Relaxed surfaces of CdOHF (Pnma)

Miller indices refer to the conventional cell with roughly a = 11.2 Å, b = 3.4 Å, c = 4.8 Å. A slab's termination, or an adsorbate's site, needn't be the most stable one. Unless it was free, the lattice is the bulk crystal's, which may come from another functional.

A (100) slab (4 Cd, 4 F, 4 H and 4 O atoms), relaxed in r2SCAN+rVV10:
16
Lattice="3.4776 0 0 0 4.8124 0 0 0 24.3116" pbc="T T F"
F 2.608 1.553 7.224
Cd 0.869 0.38 7.939
H 2.608 3.001 8.149
O 2.608 3.895 8.547
O 0.869 0.915 10.117
H 0.869 1.814 10.484
Cd 2.608 4.489 10.772
F 0.869 3.204 11.522
F 2.608 0.798 12.79
Cd 0.869 2.083 13.54
H 2.608 4.221 13.827
O 2.608 3.321 14.194
O 0.869 1.489 15.765
H 0.869 0.595 16.162
Cd 2.608 2.786 16.373
F 0.869 3.959 17.088

A (011) slab (16 Cd, 16 F, 16 H and 16 O atoms), relaxed in r2SCAN+rVV10:
64
Lattice="5.9374 0 0 0 11.2102 0 0 0 25.338" pbc="T T F"
F 2.594 7.843 7.416
F 5.563 8.972 7.416
Cd 0.619 7.084 7.94
Cd 3.588 9.731 7.94
H 3.799 6.626 8.02
H 0.83 10.189 8.02
O 4.06 0.652 8.058
O 1.091 4.953 8.058
H 4.888 0.912 8.482
H 1.919 4.693 8.482
O 4.533 6.281 8.558
O 1.564 10.534 8.558
Cd 2.316 1.409 9.078
Cd 5.285 4.196 9.078
F 0.22 2.162 9.563
F 3.188 3.443 9.563
F 0.587 7.735 10.152
F 3.556 9.08 10.152
Cd 4.414 7.063 10.67
Cd 1.445 9.753 10.67
H 1.708 6.58 10.906
H 4.676 10.235 10.906
O 2.158 0.655 11.164
O 5.127 4.95 11.164
O 2.471 6.263 11.415
O 5.44 10.553 11.415
H 2.891 0.946 11.73
H 5.859 4.659 11.73
Cd 0.161 1.462 11.803
Cd 3.13 4.144 11.803
F 4.039 2.173 12.462
F 1.07 3.432 12.462
F 4.521 7.778 12.876
F 1.552 9.037 12.876
Cd 2.461 7.067 13.535
Cd 5.43 9.749 13.535
H 5.669 6.551 13.608
H 2.7 10.264 13.608
O 0.151 0.658 13.923
O 3.12 4.948 13.923
O 0.464 6.261 14.174
O 3.433 10.555 14.174
H 0.915 0.975 14.432
H 3.883 4.63 14.432
Cd 4.146 1.457 14.668
Cd 1.177 4.148 14.668
F 2.035 2.13 15.186
F 5.004 3.475 15.186
F 2.403 7.767 15.775
F 5.372 9.048 15.775
Cd 0.306 7.014 16.26
Cd 3.275 9.801 16.26
O 4.027 0.676 16.78
O 1.058 4.929 16.78
H 3.672 6.517 16.856
H 0.703 10.299 16.856
H 4.761 1.021 17.318
H 1.792 4.584 17.318
O 4.5 6.257 17.28
O 1.532 10.558 17.28
Cd 2.003 1.479 17.398
Cd 4.972 4.126 17.398
F 0.028 2.238 17.922
F 2.997 3.367 17.922

A (111) slab (16 Cd, 16 F, 16 H and 16 O atoms), relaxed in r2SCAN+rVV10:
64
Lattice="5.9374 0 0 2.0369 11.5591 0 0 0 25.2095" pbc="T T F"
H 0.593 1.484 6.84
O 5.872 2.142 7.083
O 2.872 4.53 7.823
F 4.469 7.511 7.956
Cd 4.33 1.308 8.229
Cd 2.513 6.602 8.308
F 1.607 8.635 8.287
H 3.605 4.189 8.357
H 5.659 6.246 8.363
Cd 1.003 3.564 8.458
F 2.201 1.435 8.715
O 6.411 5.789 8.778
Cd 5.574 9.046 9.054
H 2.887 9.532 9.197
F 4.71 3.135 9.362
O 6.197 11.171 9.591
O 3.61 9.765 9.808
H 6.937 11.256 10.22
F 2.628 6.771 10.639
Cd 2.177 0.235 10.65
O 1.196 3.706 10.743
Cd 6.514 5.873 11.027
H 1.983 3.296 11.137
H 3.796 5.469 11.092
F 5.621 8.004 11.062
F 5.977 0.666 11.396
Cd 5.203 2.83 11.481
O 4.525 5.047 11.574
Cd 3.516 8.543 11.739
F 3.065 1.953 11.86
H 6.754 8.893 12.102
O 4.195 10.566 12.534
O 7.507 9.116 12.676
H 4.948 10.788 13.107
F 6.6 6.169 13.35
Cd 2.248 11.138 13.47
O 5.14 3.075 13.636
Cd 4.461 5.293 13.728
F 3.687 7.456 13.813
F 4.044 0.118 14.148
H 5.868 2.653 14.117
H 1.745 4.826 14.072
Cd 3.151 2.249 14.182
O 2.531 4.417 14.467
F 1.099 1.351 14.57
Cd 1.55 7.888 14.559
H 4.764 8.425 14.99
O 2.154 9.917 15.402
O 5.505 8.511 15.618
F 4.955 4.987 15.847
H 2.877 10.15 16.012
Cd 6.128 10.635 16.156
O 3.253 2.333 16.431
F 1.526 6.687 16.494
H 4.006 1.877 16.847
Cd 2.725 4.559 16.752
Cd 1.215 1.52 16.901
H 6.059 3.934 16.852
F 4.157 11.047 16.923
Cd 5.334 6.815 16.98
F 5.195 0.611 17.253
O 0.855 3.593 17.387
O 3.793 5.98 18.126
H 3.134 6.638 18.37

A (001) slab (12 Cd, 12 F, 12 H and 12 O atoms), relaxed in r2SCAN+rVV10:
48
Lattice="3.4776 0 0 0 11.2102 0 0 0 30.3053" pbc="T T F"
H 2.608 0.848 7.182
F 0.869 9.234 7.578
O 2.608 0.817 8.142
Cd 2.608 9.624 8.804
Cd 0.869 1.285 9.398
H 0.869 4.946 9.506
F 2.608 7.755 10.089
O 0.869 10.443 10.119
O 0.869 4.934 10.467
F 2.608 2.18 10.563
H 0.869 10.163 11.046
Cd 0.869 7.09 11.342
Cd 2.608 4.167 11.672
H 2.608 0.896 12.008
O 2.608 6.239 12.532
F 0.869 9.036 12.516
O 2.608 0.653 12.943
F 0.869 3.431 12.958
H 2.608 6.502 13.465
Cd 2.608 9.755 13.807
Cd 0.869 1.467 14.111
H 0.869 4.71 14.387
F 2.608 7.771 14.889
O 0.869 10.573 14.985
O 0.869 4.968 15.32
F 2.608 2.166 15.416
H 0.869 10.315 15.919
Cd 0.869 7.072 16.194
Cd 2.608 4.15 16.498
H 2.608 0.896 16.84
F 0.869 9.036 17.347
O 2.608 6.258 17.362
O 2.608 0.634 17.773
F 0.869 3.431 17.789
H 2.608 6.501 18.298
Cd 2.608 9.772 18.633
Cd 0.869 1.485 18.963
H 0.869 4.558 19.259
F 2.608 7.785 19.743
O 0.869 10.539 19.839
F 2.608 2.15 20.216
O 0.869 4.838 20.187
H 0.869 10.551 20.8
Cd 0.869 6.89 20.908
Cd 2.608 4.019 21.502
O 2.608 6.422 22.163
F 0.869 3.629 22.728
H 2.608 6.453 23.123

A (111) slab (16 Cd, 16 F, 16 H and 16 O atoms), relaxed in r2SCAN+rVV10:
64
Lattice="5.9374 0 0 2.0369 11.5591 0 0 0 26.6103" pbc="T T F"
H 6.985 9.557 7.236
O 1.797 9.45 7.829
O 5.04 3.155 8.675
F 6.532 6.039 8.696
H 5.879 2.851 9.041
H 1.786 4.792 9.041
Cd 2.2 11.13 9.008
Cd 4.545 5.264 9.07
F 3.592 7.214 9.077
O 2.524 4.328 9.483
Cd 1.543 7.892 9.486
F 4.01 0.135 9.632
Cd 3.307 2.236 9.571
F 1.19 1.294 9.735
H 4.756 8.277 9.891
O 5.525 8.488 10.452
O 2.187 9.775 10.726
F 4.52 5.345 11.378
H 2.913 9.909 11.353
Cd 6.104 10.369 11.543
F 1.552 6.71 11.593
Cd 2.382 4.649 11.715
O 3.097 2.452 11.761
H 5.625 4.042 11.786
Cd 1.132 1.473 12.173
H 3.833 2.021 12.223
O 6.396 3.613 12.194
Cd 5.401 7.217 12.301
F 4.047 10.971 12.336
F 5.005 0.617 12.575
H 2.686 7.668 12.634
O 3.449 7.821 13.216
O 6.043 9.111 13.394
F 2.45 4.756 14.036
H 6.806 9.265 13.976
F 5.445 5.962 14.274
Cd 4.091 9.716 14.309
O 1.059 1.76 14.416
H 3.621 3.352 14.387
Cd 6.322 3.9 14.438
H 1.829 1.332 14.824
O 4.358 2.921 14.849
Cd 5.073 0.724 14.895
F 2.002 10.222 15.018
Cd 3.387 6.564 15.068
F 2.935 0.028 15.232
H 6.578 7.023 15.257
O 1.367 7.157 15.885
O 3.967 8.444 16.158
H 4.736 8.656 16.719
F 6.265 4.079 16.875
Cd 4.148 3.137 17.039
F 3.445 5.238 16.978
O 4.931 1.045 17.127
Cd 2.012 9.04 17.125
Cd 2.909 0.109 17.54
F 5.9 9.718 17.533
H 5.669 0.581 17.569
H 1.576 2.522 17.569
Cd 1.354 5.803 17.602
O 2.415 2.218 17.936
F 2.959 10.893 17.914
O 1.757 7.482 18.782
H 2.506 7.376 19.374

A (100) slab (8 Cd, 8 F, 8 H and 8 O atoms), relaxed in r2SCAN+rVV10 with the first 18 atoms held:
32
Lattice="3.4776 0 0 0 4.8124 0 0 0 35.5218" pbc="T T F"
F 0.869 3.339 11.516
F 2.608 0.933 12.795
Cd 0.869 2.254 13.501
H 2.608 4.353 14.034
O 2.608 3.425 14.313
O 0.869 1.388 15.604
H 0.869 0.459 15.882
Cd 2.608 2.558 16.416
F 0.869 3.88 17.122
F 2.608 1.473 18.4
Cd 0.869 0.152 19.106
H 2.608 2.865 19.639
O 2.608 3.794 19.918
O 0.869 1.018 21.209
H 0.869 1.947 21.487
Cd 2.608 4.661 22.021
F 0.869 3.339 22.727
F 2.608 0.933 24.005
F 2.608 1.673 7.232
Cd 0.869 0.497 7.944
H 2.608 3.123 8.17
O 2.608 4.018 8.565
O 0.869 1.058 10.114
H 0.869 1.964 10.464
Cd 2.608 4.647 10.785
Cd 0.869 2.24 24.737
H 2.608 4.37 25.058
O 2.608 3.464 25.408
O 0.869 1.611 26.957
H 0.869 0.717 27.352
Cd 2.608 2.903 27.578
F 0.869 4.079 28.29

A (001) slab (20 Cd, 20 F, 20 H and 20 O atoms), relaxed in r2SCAN+rVV10 with the first 32 atoms held:
80
Lattice="3.4776 0 0 0 11.2102 0 0 0 39.9301" pbc="T T F"
O 0.869 4.96 15.337
F 2.608 2.163 15.423
H 0.869 10.286 15.897
Cd 0.869 7.063 16.204
Cd 2.608 4.148 16.507
H 2.608 0.924 16.815
F 0.869 9.047 17.289
O 2.608 6.25 17.374
O 2.608 0.645 17.744
F 0.869 3.442 17.829
H 2.608 6.529 18.303
Cd 2.608 9.753 18.61
Cd 0.869 1.457 18.914
H 0.869 4.681 19.221
F 2.608 7.768 19.695
O 0.869 10.565 19.78
O 0.869 4.96 20.15
F 2.608 2.163 20.235
H 0.869 10.286 20.709
Cd 0.869 7.063 21.016
Cd 2.608 4.148 21.32
H 2.608 0.924 21.627
F 0.869 9.047 22.101
O 2.608 6.25 22.187
O 2.608 0.645 22.556
F 0.869 3.442 22.642
H 2.608 6.529 23.115
Cd 2.608 9.753 23.423
Cd 0.869 1.457 23.726
H 0.869 4.681 24.033
F 2.608 7.768 24.507
O 0.869 10.565 24.593
H 2.608 0.887 7.196
F 0.869 9.252 7.575
O 2.608 0.845 8.155
Cd 2.608 9.641 8.802
Cd 0.869 1.305 9.413
H 0.869 4.937 9.509
F 2.608 7.762 10.078
O 0.869 10.457 10.117
O 0.869 4.928 10.469
F 2.608 2.186 10.588
H 0.869 10.168 11.042
Cd 0.869 7.094 11.332
Cd 2.608 4.176 11.684
H 2.608 0.906 12.008
O 2.608 6.251 12.526
F 0.869 9.039 12.504
O 2.608 0.654 12.941
F 0.869 3.441 12.978
H 2.608 6.522 13.457
Cd 2.608 9.748 13.8
Cd 0.869 1.462 14.106
H 0.869 4.696 14.405
F 2.608 7.758 14.881
O 0.869 10.571 14.97
F 2.608 2.153 25.049
O 0.869 4.966 24.96
H 0.869 10.301 25.525
Cd 0.869 7.068 25.824
Cd 2.608 4.143 26.13
H 2.608 0.917 26.474
O 2.608 6.259 26.989
F 0.869 9.046 26.953
O 2.608 0.646 27.404
F 0.869 3.434 27.426
H 2.608 6.511 27.922
Cd 2.608 9.781 28.246
Cd 0.869 1.489 28.598
H 0.869 4.563 28.888
F 2.608 7.791 29.343
O 0.869 10.533 29.461
O 0.869 4.852 29.813
F 2.608 2.156 29.852
H 0.869 10.542 30.422
Cd 0.869 6.91 30.517
Cd 2.608 4.036 31.128
O 2.608 6.45 31.775
F 0.869 3.647 32.355
H 2.608 6.492 32.735
